Relaxed structures from a DFT study of the reaction O-ZrCl3* + NH3 → O-ZrCl2(NH2)* + HCl (co-reactant's ligand exchange; following O-H* + ZrCl4 → O-ZrCl3* + HCl; the grafted Zr is bonded to one O and one OH of the surface) on α-cristobalite SiO2(101) with 4.9 single silanols per nm²

They can include metastable forms and reference structures, such as a clean host or a free molecule. Learned potentials proposed many of the starting structures, and made any amorphous part.

A slab (Cl3H18NO64Si32Zr), relaxed in r2SCAN+rVV10 with the first 40 atoms held:
119
Lattice="12.8567 0 0 -2.0524 12.6918 0 0 0 25" pbc="T T F"
H 7.08 2.814 6
H 3.353 5.987 6
H -0.375 9.16 6
H 8.755 12.333 6
H 1.73 0.184 6.474
H 10.859 3.357 6.474
H 7.132 6.53 6.474
H 3.405 9.703 6.474
O 5.86 1.102 7.332
O 2.133 4.275 7.332
O 11.262 7.448 7.332
O 7.535 10.621 7.332
Si 6.589 2.542 7.355
Si 2.862 5.715 7.355
Si -0.866 8.888 7.355
Si 8.264 12.061 7.355
Si 2.254 0.295 7.843
O 9.267 0.518 7.774
Si 11.383 3.467 7.843
O 5.539 3.691 7.774
Si 7.656 6.64 7.843
O 1.812 6.864 7.774
Si 3.929 9.813 7.843
O 10.941 10.037 7.774
O 0 2.816 7.898
O 9.129 5.989 7.898
O 5.402 9.162 7.898
O 1.675 12.335 7.898
Si 5.232 0.017 8.345
O 2.383 1.84 8.29
Si 1.505 3.19 8.345
O 11.512 5.013 8.29
Si 10.634 6.363 8.345
O 7.785 8.186 8.29
Si 6.907 9.536 8.345
O 4.058 11.358 8.29
O 7.806 2.577 8.414
O 4.078 5.75 8.414
O 0.351 8.923 8.414
O 9.481 12.096 8.414
Si 1.65 8.065 8.845
Si 9.106 1.72 8.855
O 10.407 2.676 8.863
Si 5.377 4.89 8.851
O 6.678 5.85 8.864
O 2.952 9.02 8.866
Si 10.784 11.237 8.858
O -0.775 12.198 8.861
O 5.214 0.668 9.823
O 1.515 3.86 9.806
O 10.653 7.01 9.822
O 6.919 10.18 9.824
O 5.19 4.298 10.342
O 1.452 7.462 10.331
O 8.93 1.154 10.362
O 10.635 10.663 10.363
O 0.068 2.21 11.239
Si 0.84 3.634 11.245
Si 4.549 0.472 11.279
O 9.178 5.384 11.253
Si 9.975 6.794 11.266
O 5.445 8.57 11.28
Si 6.251 9.974 11.273
O 1.708 11.75 11.295
O 3.561 1.695 11.633
O -0.183 4.844 11.566
O 8.971 8.018 11.587
O 5.245 11.2 11.585
Si 9.414 1.389 11.894
Si 5.667 4.539 11.872
Si 1.927 7.7 11.856
Si 11.09 10.897 11.907
O 7.134 3.928 12.136
O 3.395 7.083 12.124
O 10.88 0.786 12.161
O 5.801 6.119 12.181
O 2.053 9.268 12.199
O -0.302 10.294 12.22
O -1.66 12.472 12.243
O 9.518 2.957 12.255
O 5.747 0.487 12.37
Si 12.433 1.163 12.385
O 2.008 3.699 12.352
Si 8.674 4.328 12.383
O 11.134 6.816 12.396
Si 4.943 7.467 12.357
O 7.415 9.999 12.394
Si 1.261 10.666 12.421
Si -0.402 5.945 12.736
Si 8.739 9.133 12.744
Si 5.016 12.338 12.71
O 8.358 0.601 12.847
Si 3.312 2.836 12.77
O 4.606 3.807 12.845
O 0.872 6.948 12.833
O 10.01 10.127 12.837
O -0.174 1.847 13.839
O 8.889 5.005 13.848
O 5.115 8.059 13.866
O 1.682 11.235 13.868
O 4.668 11.589 14.144
H 0.733 1.807 14.181
O 2.876 2.204 14.189
H 9.778 4.935 14.219
O -0.728 5.214 14.151
H 6.011 8.172 14.21
O 8.373 8.407 14.153
H -0.339 4.347 14.314
H 8.765 7.548 14.342
H 3.54 1.787 14.771
H 1.857 8.562 14.835
H 3.509 8.578 14.826
H 5.376 11.367 14.767
N 2.677 8.927 15.309
Zr 2.712 11.282 15.561
Cl 5.069 0.976 15.938
H 2.696 8.524 16.24
Cl 4.658 10.59 16.892
Cl 0.961 10.968 17.105

A slab (Cl3H18NO64Si32Zr), relaxed in r2SCAN+rVV10 with the first 40 atoms held:
119
Lattice="12.8567 0 0 -2.0524 12.6918 0 0 0 25" pbc="T T F"
H 7.08 2.814 6
H 3.353 5.987 6
H -0.375 9.16 6
H 8.755 12.333 6
H 1.73 0.184 6.474
H 10.859 3.357 6.474
H 7.132 6.53 6.474
H 3.405 9.703 6.474
O 5.86 1.102 7.332
O 2.133 4.275 7.332
O 11.262 7.448 7.332
O 7.535 10.621 7.332
Si 6.589 2.542 7.355
Si 2.862 5.715 7.355
Si -0.866 8.888 7.355
Si 8.264 12.061 7.355
Si 2.254 0.295 7.843
O 9.267 0.518 7.774
Si 11.383 3.467 7.843
O 5.539 3.691 7.774
Si 7.656 6.64 7.843
O 1.812 6.864 7.774
Si 3.929 9.813 7.843
O 10.941 10.037 7.774
O 0 2.816 7.898
O 9.129 5.989 7.898
O 5.402 9.162 7.898
O 1.675 12.335 7.898
Si 5.232 0.017 8.345
O 2.383 1.84 8.29
Si 1.505 3.19 8.345
O 11.512 5.013 8.29
Si 10.634 6.363 8.345
O 7.785 8.186 8.29
Si 6.907 9.536 8.345
O 4.058 11.358 8.29
O 7.806 2.577 8.414
O 4.078 5.75 8.414
O 0.351 8.923 8.414
O 9.481 12.096 8.414
Si 1.645 8.064 8.847
Si 9.105 1.717 8.86
O 10.407 2.672 8.865
Si 5.378 4.895 8.858
O 6.683 5.846 8.863
O 2.953 9.015 8.866
Si 10.783 11.238 8.854
O -0.775 12.198 8.861
O 5.216 0.653 9.832
O 1.522 3.842 9.813
O 10.643 6.995 9.828
O 6.987 10.175 9.82
O 1.399 7.476 10.328
O 8.91 1.151 10.367
O 5.184 4.366 10.375
O 10.626 10.661 10.354
O 0.057 2.168 11.214
Si 0.837 3.588 11.244
O 5.525 8.463 11.155
Si 6.315 9.875 11.246
Si 4.569 0.41 11.289
O 9.235 5.306 11.266
Si 9.992 6.742 11.279
O 1.712 11.697 11.279
O -0.187 4.788 11.577
O 8.964 7.937 11.628
O 5.265 11.067 11.556
O 3.598 1.63 11.692
Si 9.381 1.329 11.911
Si 5.646 4.571 11.917
Si 1.905 7.67 11.85
Si 11.079 10.882 11.896
O 3.386 7.044 12
O 10.865 0.753 12.148
O 7.116 3.958 12.151
O 2.045 9.233 12.226
O -0.317 10.263 12.196
O 9.444 2.883 12.335
O 5.753 6.129 12.348
Si 4.903 7.498 12.298
O -1.66 12.453 12.253
O 5.778 0.36 12.368
Si 12.416 1.135 12.369
O 1.998 3.616 12.361
Si 8.666 4.298 12.41
O 11.162 6.782 12.393
O 7.423 9.883 12.416
Si 1.241 10.624 12.407
Si -0.391 5.895 12.745
Si 5.033 12.184 12.691
O 8.358 0.468 12.846
Si 3.32 2.796 12.792
O 0.895 6.876 12.83
Si 8.781 9.064 12.787
O 10 10.123 12.82
O 4.594 3.787 12.859
O 5.037 8.387 13.663
O -0.204 1.837 13.821
O 8.868 5.003 13.864
H 4.947 10.342 13.948
O 1.626 11.245 13.855
O 4.695 11.284 14.072
H 0.694 1.781 14.18
O 2.908 2.191 14.237
H 9.775 5.036 14.198
O -0.735 5.155 14.152
O 8.658 8.385 14.246
H -0.392 4.263 14.282
H 8.464 7.444 14.286
H 4.404 8.231 14.386
H 3.617 1.834 14.794
Zr 2.748 11.416 15.446
Cl 5.54 1.069 15.477
Cl 2.963 8.988 15.789
H 5.136 10.47 16.913
N 4.563 11.299 17.032
H 5.164 12.114 16.973
Cl 1.157 11.74 17.16
H 4.187 11.264 17.975

A slab (Cl3H18NO64Si32Zr), relaxed in r2SCAN+rVV10 with the first 40 atoms held:
119
Lattice="12.8567 0 0 -2.0524 12.6918 0 0 0 25" pbc="T T F"
H 7.08 2.814 6
H 3.353 5.987 6
H -0.375 9.16 6
H 8.755 12.333 6
H 1.73 0.184 6.474
H 10.859 3.357 6.474
H 7.132 6.53 6.474
H 3.405 9.703 6.474
O 5.86 1.102 7.332
O 2.133 4.275 7.332
O 11.262 7.448 7.332
O 7.535 10.621 7.332
Si 6.589 2.542 7.355
Si 2.862 5.715 7.355
Si -0.866 8.888 7.355
Si 8.264 12.061 7.355
Si 2.254 0.295 7.843
O 9.267 0.518 7.774
Si 11.383 3.467 7.843
O 5.539 3.691 7.774
Si 7.656 6.64 7.843
O 1.812 6.864 7.774
Si 3.929 9.813 7.843
O 10.941 10.037 7.774
O 0 2.816 7.898
O 9.129 5.989 7.898
O 5.402 9.162 7.898
O 1.675 12.335 7.898
Si 5.232 0.017 8.345
O 2.383 1.84 8.29
Si 1.505 3.19 8.345
O 11.512 5.013 8.29
Si 10.634 6.363 8.345
O 7.785 8.186 8.29
Si 6.907 9.536 8.345
O 4.058 11.358 8.29
O 7.806 2.577 8.414
O 4.078 5.75 8.414
O 0.351 8.923 8.414
O 9.481 12.096 8.414
Si 9.104 1.717 8.859
O 10.406 2.673 8.865
Si 5.379 4.893 8.854
O 6.682 5.848 8.863
Si 1.652 8.065 8.853
O 2.952 9.023 8.862
Si 10.781 11.237 8.854
O -0.777 12.196 8.862
O 5.213 0.668 9.825
O 1.503 3.835 9.819
O 10.646 6.996 9.828
O 6.961 10.208 9.805
O 1.475 7.484 10.349
O 10.599 10.651 10.349
O 8.909 1.144 10.364
O 5.194 4.339 10.362
O 5.482 8.506 11.131
Si 6.263 9.922 11.219
Si 4.539 0.452 11.275
O 0.025 2.204 11.265
Si 0.82 3.617 11.259
O 9.219 5.325 11.27
Si 9.982 6.756 11.273
O 1.652 11.758 11.254
O 5.215 11.106 11.549
O -0.182 4.842 11.582
O 8.951 7.958 11.6
O 3.587 1.692 11.662
Si 9.368 1.33 11.91
Si 5.658 4.571 11.898
Si 1.938 7.739 11.883
Si 11.055 10.877 11.889
O 10.845 0.746 12.17
O 7.12 3.952 12.165
O 3.419 7.154 12.152
O 2.042 9.315 12.202
O -0.341 10.265 12.182
O -1.689 12.45 12.231
O 9.452 2.889 12.311
O 5.793 6.14 12.261
Si 4.972 7.523 12.326
O 5.737 0.393 12.367
Si 12.396 1.135 12.393
O 1.985 3.658 12.373
Si 8.672 4.298 12.41
O 11.139 6.815 12.402
O 7.399 9.952 12.367
Si 1.205 10.683 12.391
Si -0.387 5.959 12.743
Si 8.724 9.095 12.732
Si 4.989 12.216 12.697
O 8.323 0.491 12.842
Si 3.314 2.836 12.786
O 0.887 6.951 12.828
O 9.984 10.099 12.826
O 4.588 3.832 12.854
O 5.276 8.315 13.724
O 1.556 11.332 13.829
O -0.216 1.78 13.865
O 8.913 4.987 13.867
H 4.866 10.379 14
H 6.181 8.226 14.063
O 4.647 11.33 14.082
H 0.688 1.737 14.207
O 2.918 2.215 14.226
H 9.821 4.944 14.2
O -0.735 5.242 14.162
O 8.349 8.391 14.156
H 8.744 7.534 14.347
H -0.243 4.452 14.407
H 3.639 1.87 14.779
Zr 2.656 11.47 15.448
Cl 5.529 1.117 15.479
Cl 2.939 9.097 15.691
H 5.301 11.558 16.708
N 4.388 11.411 17.127
Cl 1.022 11.841 17.115
H 4.41 10.525 17.62
H 4.251 12.155 17.803

A slab (Cl3H18NO64Si32Zr), relaxed in r2SCAN+rVV10 with the first 40 atoms held:
119
Lattice="12.8567 0 0 -2.0524 12.6918 0 0 0 25" pbc="T T F"
H 7.08 2.814 6
H 3.353 5.987 6
H -0.375 9.16 6
H 8.755 12.333 6
H 1.73 0.184 6.474
H 10.859 3.357 6.474
H 7.132 6.53 6.474
H 3.405 9.703 6.474
O 5.86 1.102 7.332
O 2.133 4.275 7.332
O 11.262 7.448 7.332
O 7.535 10.621 7.332
Si 6.589 2.542 7.355
Si 2.862 5.715 7.355
Si -0.866 8.888 7.355
Si 8.264 12.061 7.355
Si 2.254 0.294 7.843
O 9.266 0.518 7.774
Si 11.383 3.467 7.843
O 5.539 3.691 7.774
Si 7.656 6.64 7.843
O 1.812 6.864 7.774
Si 3.929 9.813 7.843
O 10.942 10.037 7.774
O 0 2.816 7.898
O 9.129 5.989 7.898
O 5.402 9.162 7.898
O 1.675 12.335 7.898
Si 5.232 0.017 8.345
O 2.383 1.84 8.29
Si 1.505 3.19 8.345
O 11.512 5.013 8.29
Si 10.634 6.363 8.345
O 7.785 8.186 8.29
Si 6.907 9.536 8.345
O 4.058 11.358 8.29
O 7.806 2.577 8.414
O 4.078 5.75 8.414
O 0.351 8.923 8.414
O 9.48 12.096 8.414
Si 1.65 8.065 8.845
Si 9.107 1.719 8.855
O 10.407 2.677 8.864
Si 5.377 4.89 8.852
O 6.677 5.85 8.864
O 2.952 9.02 8.865
Si 10.784 11.238 8.857
O -0.776 12.198 8.861
O 5.216 0.67 9.822
O 1.515 3.861 9.805
O 10.644 7.009 9.824
O 6.92 10.185 9.822
O 5.192 4.297 10.343
O 1.455 7.464 10.333
O 8.932 1.145 10.358
O 10.637 10.661 10.361
O 0.061 2.222 11.243
Si 0.841 3.641 11.247
Si 4.552 0.476 11.278
O 9.178 5.392 11.273
Si 9.975 6.801 11.274
O 5.455 8.569 11.276
Si 6.252 9.977 11.27
O 1.71 11.755 11.295
O 3.563 1.698 11.633
O -0.176 4.857 11.568
O 8.977 8.028 11.603
O 5.24 11.198 11.584
Si 9.418 1.383 11.888
Si 5.672 4.537 11.873
Si 1.935 7.705 11.855
Si -1.758 10.904 11.901
O 7.137 3.923 12.137
O 3.403 7.088 12.123
O 10.885 0.78 12.161
O 9.522 2.952 12.236
O 5.807 6.117 12.179
O 2.062 9.273 12.197
O -0.296 10.295 12.217
O -1.647 12.479 12.227
O 5.75 0.491 12.369
Si 12.437 1.164 12.384
O 2.01 3.702 12.354
Si 8.677 4.32 12.39
O 11.142 6.827 12.4
Si 4.952 7.467 12.354
O 7.416 10.011 12.39
Si 1.267 10.669 12.42
Si -0.395 5.956 12.738
Si 8.743 9.154 12.749
Si 5.017 12.338 12.708
O 8.362 0.597 12.844
Si 3.314 2.839 12.769
O 4.609 3.809 12.847
O 0.881 6.958 12.838
O 10.018 10.143 12.838
O -0.169 1.834 13.843
O 8.891 4.963 13.867
O 5.129 8.061 13.861
O 1.682 11.236 13.868
O 4.668 11.591 14.142
H 0.739 1.796 14.181
O 2.879 2.204 14.188
H 9.785 4.91 14.228
O -0.722 5.23 14.155
H 6.026 8.165 14.206
O 8.362 8.459 14.169
H -0.305 4.382 14.341
H 8.846 7.68 14.456
H 3.542 1.788 14.769
H 1.871 8.56 14.829
H 3.524 8.585 14.811
H 5.378 11.363 14.762
N 2.693 8.928 15.3
Zr 2.717 11.283 15.559
Cl 5.057 0.975 15.953
H 2.718 8.521 16.229
Cl 4.664 10.587 16.888
Cl 0.967 10.96 17.105

A slab (Cl2H17NO64Si32Zr), relaxed in r2SCAN+rVV10 with the first 40 atoms held:
117
Lattice="12.8567 0 0 -2.0524 12.6918 0 0 0 25" pbc="T T F"
H 7.08 2.814 6
H 3.353 5.987 6
H -0.375 9.16 6
H 8.755 12.333 6
H 1.73 0.184 6.474
H 10.859 3.357 6.474
H 7.132 6.53 6.474
H 3.405 9.703 6.474
O 5.86 1.102 7.332
O 2.133 4.275 7.332
O 11.262 7.448 7.332
O 7.535 10.621 7.332
Si 6.589 2.542 7.355
Si 2.862 5.715 7.355
Si -0.866 8.888 7.355
Si 8.264 12.061 7.355
Si 2.254 0.295 7.843
O 9.267 0.518 7.774
Si 11.383 3.467 7.843
O 5.539 3.691 7.774
Si 7.656 6.64 7.843
O 1.812 6.864 7.774
Si 3.929 9.813 7.843
O 10.941 10.037 7.774
O 0 2.816 7.898
O 9.129 5.989 7.898
O 5.402 9.162 7.898
O 1.675 12.335 7.898
Si 5.232 0.017 8.345
O 2.383 1.84 8.29
Si 1.505 3.19 8.345
O 11.512 5.013 8.29
Si 10.634 6.363 8.345
O 7.785 8.186 8.29
Si 6.907 9.536 8.345
O 4.058 11.358 8.29
O 7.806 2.577 8.414
O 4.078 5.75 8.414
O 0.351 8.923 8.414
O 9.481 12.096 8.414
Si 1.646 8.062 8.846
Si 9.107 1.719 8.852
O 10.407 2.675 8.864
Si 5.377 4.894 8.853
O 6.681 5.848 8.863
O 2.951 9.018 8.866
Si 10.783 11.238 8.851
O -0.774 12.195 8.862
O 5.245 0.657 9.828
O 1.536 3.835 9.82
O 10.639 7.003 9.826
O 6.934 10.169 9.831
O 1.419 7.455 10.323
O 10.61 10.661 10.347
O 8.927 1.139 10.354
O 5.185 4.335 10.357
O 0.079 2.169 11.225
O 5.512 8.482 11.242
Si 4.578 0.423 11.275
Si 0.865 3.585 11.26
O 9.221 5.345 11.281
Si 9.998 6.768 11.287
Si 6.302 9.894 11.285
O 1.767 11.686 11.263
O 3.578 1.627 11.639
O -0.156 4.787 11.592
O 8.985 7.974 11.641
O 5.265 11.093 11.639
Si 1.932 7.648 11.842
Si 9.427 1.353 11.881
Si 5.672 4.528 11.89
Si -1.75 10.879 11.875
O 3.404 7.008 12.02
O 10.894 0.74 12.129
O 7.141 3.901 12.104
O -0.286 10.242 12.114
O 2.084 9.214 12.197
O -1.616 12.448 12.233
O 9.519 2.914 12.266
O 5.786 6.086 12.308
Si 4.922 7.45 12.343
O 5.771 0.431 12.383
Si 12.446 1.121 12.367
O 2.02 3.601 12.389
Si 8.679 4.29 12.391
O 11.181 6.787 12.387
O 7.45 9.922 12.417
Si 1.266 10.597 12.361
Si 5.044 12.274 12.706
O 8.373 0.552 12.832
Si 3.343 2.761 12.788
O 4.63 3.744 12.842
Si -0.376 5.901 12.751
O 0.911 6.884 12.834
Si 8.806 9.105 12.797
O 10.047 10.136 12.831
O -0.188 1.8 13.83
O 5.097 8.243 13.751
O 1.601 11.191 13.825
O 8.818 4.928 13.876
H 0.697 1.712 14.212
O 3.02 2.103 14.222
H 9.71 5.069 14.216
O -0.72 5.179 14.165
O 4.671 11.592 14.181
H -0.37 4.294 14.315
O 8.71 8.462 14.272
H 8.128 7.709 14.403
H 5.178 10.808 14.441
H 4.572 8.041 14.53
H 3.762 1.662 14.714
H 5.955 1.31 15.191
Zr 2.615 11.561 15.44
N 5.134 0.882 15.606
Cl 3.834 9.697 16.382
H 4.929 1.368 16.472
Cl 0.918 11.721 17.062

A slab (Cl2H17NO64Si32Zr), relaxed in r2SCAN+rVV10 with the first 40 atoms held:
117
Lattice="12.8567 0 0 -2.0524 12.6918 0 0 0 25" pbc="T T F"
H 7.08 2.814 6
H 3.353 5.987 6
H -0.375 9.16 6
H 8.755 12.333 6
H 1.73 0.184 6.474
H 10.859 3.357 6.474
H 7.132 6.53 6.474
H 3.405 9.703 6.474
O 5.86 1.102 7.332
O 2.133 4.275 7.332
O 11.262 7.448 7.332
O 7.535 10.621 7.332
Si 6.589 2.542 7.355
Si 2.862 5.715 7.355
Si -0.866 8.888 7.355
Si 8.264 12.061 7.355
Si 2.254 0.295 7.843
O 9.267 0.518 7.774
Si 11.383 3.467 7.843
O 5.539 3.691 7.774
Si 7.656 6.64 7.843
O 1.812 6.864 7.774
Si 3.929 9.813 7.843
O 10.941 10.037 7.774
O 0 2.816 7.898
O 9.129 5.989 7.898
O 5.402 9.162 7.898
O 1.675 12.335 7.898
Si 5.232 0.017 8.345
O 2.383 1.84 8.29
Si 1.505 3.19 8.345
O 11.512 5.013 8.29
Si 10.634 6.363 8.345
O 7.785 8.186 8.29
Si 6.907 9.536 8.345
O 4.058 11.358 8.29
O 7.806 2.577 8.414
O 4.078 5.75 8.414
O 0.351 8.923 8.414
O 9.481 12.096 8.414
Si 5.379 4.892 8.85
Si 9.106 1.72 8.852
O 10.407 2.676 8.864
O 6.679 5.85 8.862
Si 1.651 8.062 8.851
O 2.951 9.023 8.863
Si 10.781 11.237 8.854
O -0.775 12.195 8.863
O 5.219 0.67 9.824
O 1.517 3.836 9.82
O 10.653 7.015 9.819
O 6.92 10.179 9.825
O 5.2 4.303 10.342
O 1.475 7.455 10.337
O 8.924 1.152 10.356
O 10.598 10.661 10.354
O 9.183 5.375 11.239
Si 4.536 0.465 11.27
O 0.058 2.194 11.257
Si 0.841 3.613 11.264
Si 9.975 6.788 11.26
O 5.429 8.574 11.274
Si 6.247 9.968 11.269
O 1.688 11.748 11.262
O 3.557 1.692 11.633
O -0.176 4.828 11.582
O 8.962 8.005 11.584
O 5.251 11.202 11.587
Si 9.409 1.386 11.885
Si 5.677 4.553 11.87
Si 1.935 7.701 11.871
Si 11.07 10.879 11.891
O 7.141 3.935 12.141
O 10.868 0.763 12.153
O 9.525 2.953 12.244
O 5.808 6.13 12.185
O 3.403 7.095 12.163
O 2.056 9.278 12.175
O -0.322 10.258 12.154
O -1.667 12.448 12.247
O 5.722 0.471 12.378
Si 12.42 1.137 12.39
O 1.997 3.652 12.39
Si 8.685 4.326 12.378
O 11.132 6.81 12.391
Si 4.951 7.481 12.379
O 7.407 9.987 12.397
Si 1.23 10.65 12.373
Si -0.401 5.945 12.737
Si 8.73 9.117 12.74
Si 5.009 12.343 12.702
O 8.341 0.617 12.84
Si 3.335 2.828 12.779
O 4.612 3.818 12.836
O 0.871 6.941 12.825
O 10.002 10.109 12.836
O 8.916 5.002 13.84
O 1.584 11.252 13.824
O -0.209 1.798 13.858
O 5.205 8.09 13.871
O 8.359 8.389 14.149
O 4.639 11.615 14.142
H 0.675 1.715 14.239
O 2.997 2.182 14.221
H 9.816 4.946 14.19
O -0.753 5.227 14.154
H 6.129 8.095 14.16
H -0.303 4.404 14.37
H 8.784 7.549 14.352
H 5.307 11.103 14.613
H 3.72 1.931 14.821
H 4.153 9.22 15.398
Zr 2.609 11.487 15.471
Cl 5.368 1.071 15.996
N 3.697 9.873 16.03
H 3.553 9.419 16.923
Cl 0.929 11.314 17.12

A slab (Cl2H17NO64Si32Zr), relaxed in r2SCAN+rVV10 with the first 40 atoms held:
117
Lattice="12.8567 0 0 -2.0524 12.6918 0 0 0 25" pbc="T T F"
H 7.08 2.814 6
H 3.353 5.987 6
H -0.375 9.16 6
H 8.755 12.333 6
H 1.73 0.184 6.474
H 10.859 3.357 6.474
H 7.132 6.53 6.474
H 3.405 9.703 6.474
O 5.86 1.102 7.332
O 2.133 4.275 7.332
O 11.262 7.448 7.332
O 7.535 10.621 7.332
Si 6.589 2.542 7.355
Si 2.862 5.715 7.355
Si -0.866 8.888 7.355
Si 8.264 12.061 7.355
Si 2.254 0.295 7.843
O 9.267 0.518 7.774
Si 11.383 3.467 7.843
O 5.539 3.691 7.774
Si 7.656 6.64 7.843
O 1.812 6.864 7.774
Si 3.929 9.813 7.843
O 10.941 10.037 7.774
O 0 2.816 7.898
O 9.129 5.989 7.898
O 5.402 9.162 7.898
O 1.675 12.335 7.898
Si 5.232 0.017 8.345
O 2.383 1.84 8.29
Si 1.505 3.19 8.345
O 11.512 5.013 8.29
Si 10.634 6.363 8.345
O 7.785 8.186 8.29
Si 6.907 9.536 8.345
O 4.058 11.358 8.29
O 7.806 2.577 8.414
O 4.078 5.75 8.414
O 0.351 8.923 8.414
O 9.481 12.096 8.414
Si 1.644 8.062 8.844
Si 9.105 1.719 8.856
O 10.408 2.672 8.865
Si 5.378 4.897 8.859
O 6.684 5.846 8.862
O 2.951 9.015 8.867
Si 10.782 11.238 8.852
O -0.774 12.195 8.862
O 5.233 0.642 9.838
O 1.532 3.827 9.824
O 10.649 7.003 9.824
O 6.975 10.165 9.826
O 1.394 7.448 10.314
O 10.605 10.662 10.349
O 8.909 1.152 10.361
O 5.186 4.385 10.381
O 0.074 2.148 11.224
O 5.508 8.466 11.184
Si 4.576 0.401 11.291
Si 0.858 3.565 11.261
O 9.244 5.309 11.252
Si 9.999 6.744 11.274
Si 6.307 9.872 11.256
O 1.72 11.687 11.271
O -0.165 4.766 11.599
O 8.968 7.934 11.628
O 5.273 11.083 11.563
O 3.605 1.624 11.678
Si 1.907 7.642 11.831
Si 9.394 1.34 11.898
Si 5.658 4.587 11.921
Si 11.076 10.865 11.886
O 3.383 7.015 11.993
O 10.871 0.741 12.124
O 7.129 3.969 12.138
O -0.318 10.23 12.139
O 2.056 9.209 12.185
O 9.469 2.894 12.316
Si 4.883 7.501 12.334
O -1.651 12.431 12.262
O 5.765 0.357 12.399
Si 12.42 1.113 12.37
O 2.011 3.578 12.391
Si 8.681 4.302 12.399
O 5.753 6.139 12.378
O 11.172 6.772 12.384
O 7.424 9.879 12.419
Si 1.236 10.589 12.366
Si 5.048 12.206 12.694
O 8.359 0.502 12.836
Si 3.354 2.776 12.799
Si -0.386 5.886 12.75
O 0.898 6.871 12.831
Si 8.78 9.057 12.79
O 10.006 10.109 12.821
O 4.615 3.782 12.855
O 4.983 8.39 13.692
O -0.224 1.81 13.827
O 1.596 11.166 13.832
O 8.877 5.005 13.853
H 5.027 10.403 13.999
O 4.735 11.334 14.089
H 0.644 1.697 14.236
H 9.778 5.034 14.201
O -0.734 5.169 14.167
O 8.664 8.378 14.248
O 3.016 2.147 14.251
H -0.381 4.285 14.32
H 8.434 7.444 14.294
H 4.303 8.449 14.397
H 3.747 1.855 14.816
Zr 2.749 11.348 15.385
Cl 5.576 0.909 15.787
N 3.665 9.546 15.893
H 4.627 9.505 16.218
H 3.122 8.945 16.506
Cl 1.112 11.25 17.084

A slab (Cl2H17NO64Si32Zr), relaxed in r2SCAN+rVV10 with the first 40 atoms held:
117
Lattice="12.8567 0 0 -2.0524 12.6918 0 0 0 25" pbc="T T F"
H 7.08 2.814 6
H 3.353 5.987 6
H -0.375 9.16 6
H 8.755 12.333 6
H 1.73 0.184 6.474
H 10.859 3.357 6.474
H 7.132 6.53 6.474
H 3.405 9.703 6.474
O 5.86 1.102 7.332
O 2.133 4.275 7.332
O 11.262 7.448 7.332
O 7.535 10.621 7.332
Si 6.589 2.542 7.355
Si 2.862 5.715 7.355
Si -0.866 8.888 7.355
Si 8.264 12.061 7.355
Si 2.254 0.294 7.843
O 9.266 0.518 7.774
Si 11.383 3.467 7.843
O 5.539 3.691 7.774
Si 7.656 6.64 7.843
O 1.812 6.864 7.774
Si 3.929 9.813 7.843
O 10.942 10.037 7.774
O 0 2.816 7.898
O 9.129 5.989 7.898
O 5.402 9.162 7.898
O 1.675 12.335 7.898
Si 5.232 0.017 8.345
O 2.383 1.84 8.29
Si 1.505 3.19 8.345
O 11.512 5.013 8.29
Si 10.634 6.363 8.345
O 7.785 8.186 8.29
Si 6.907 9.536 8.345
O 4.058 11.358 8.29
O 7.806 2.577 8.414
O 4.078 5.75 8.414
O 0.351 8.923 8.414
O 9.48 12.096 8.414
Si 1.647 8.063 8.846
Si 9.107 1.719 8.852
O 10.407 2.675 8.864
Si 5.377 4.894 8.853
O 6.68 5.848 8.864
O 2.952 9.018 8.866
Si 10.782 11.238 8.851
O -0.774 12.196 8.862
O 5.247 0.66 9.827
O 1.535 3.835 9.82
O 10.636 7.002 9.826
O 6.932 10.173 9.829
O 1.428 7.456 10.325
O 10.612 10.659 10.346
O 8.928 1.136 10.352
O 5.181 4.33 10.353
O 0.077 2.177 11.233
O 5.516 8.488 11.245
Si 4.579 0.429 11.273
Si 0.867 3.591 11.263
O 9.222 5.355 11.296
Si 10 6.776 11.291
Si 6.302 9.901 11.285
O 1.767 11.693 11.262
O 3.579 1.634 11.635
O -0.149 4.798 11.597
O 8.99 7.985 11.645
O 5.263 11.099 11.641
Si 1.941 7.655 11.844
Si 9.432 1.355 11.878
Si 5.676 4.524 11.884
Si -1.744 10.88 11.873
O 3.412 7.015 12.031
O 10.897 0.737 12.127
O 7.144 3.892 12.092
O -0.281 10.243 12.112
O 2.093 9.223 12.193
O -1.61 12.45 12.223
O 9.526 2.915 12.256
O 5.795 6.084 12.293
Si 4.934 7.448 12.344
O 5.771 0.438 12.383
Si 12.448 1.121 12.368
O 2.023 3.605 12.39
Si 8.679 4.287 12.393
O 11.187 6.799 12.386
O 7.452 9.935 12.413
Si 1.271 10.602 12.358
Si 5.045 12.283 12.705
O 8.376 0.557 12.831
Si 3.347 2.765 12.787
O 4.634 3.747 12.841
Si -0.371 5.914 12.753
O 0.916 6.896 12.836
Si 8.806 9.119 12.798
O 10.055 10.139 12.833
O -0.186 1.787 13.836
O 5.131 8.223 13.76
O 1.605 11.195 13.823
O 8.798 4.903 13.887
H 0.699 1.699 14.215
O 3.025 2.106 14.221
H 9.683 5.081 14.229
O -0.715 5.201 14.171
O 4.673 11.607 14.184
H -0.347 4.327 14.339
O 8.698 8.485 14.277
H 8.004 7.843 14.443
H 4.585 8.044 14.531
H 5.198 10.841 14.461
H 3.765 1.663 14.712
H 5.958 1.306 15.229
Zr 2.619 11.555 15.441
N 5.131 0.874 15.624
Cl 3.855 9.694 16.372
H 4.904 1.358 16.487
Cl 0.921 11.688 17.064
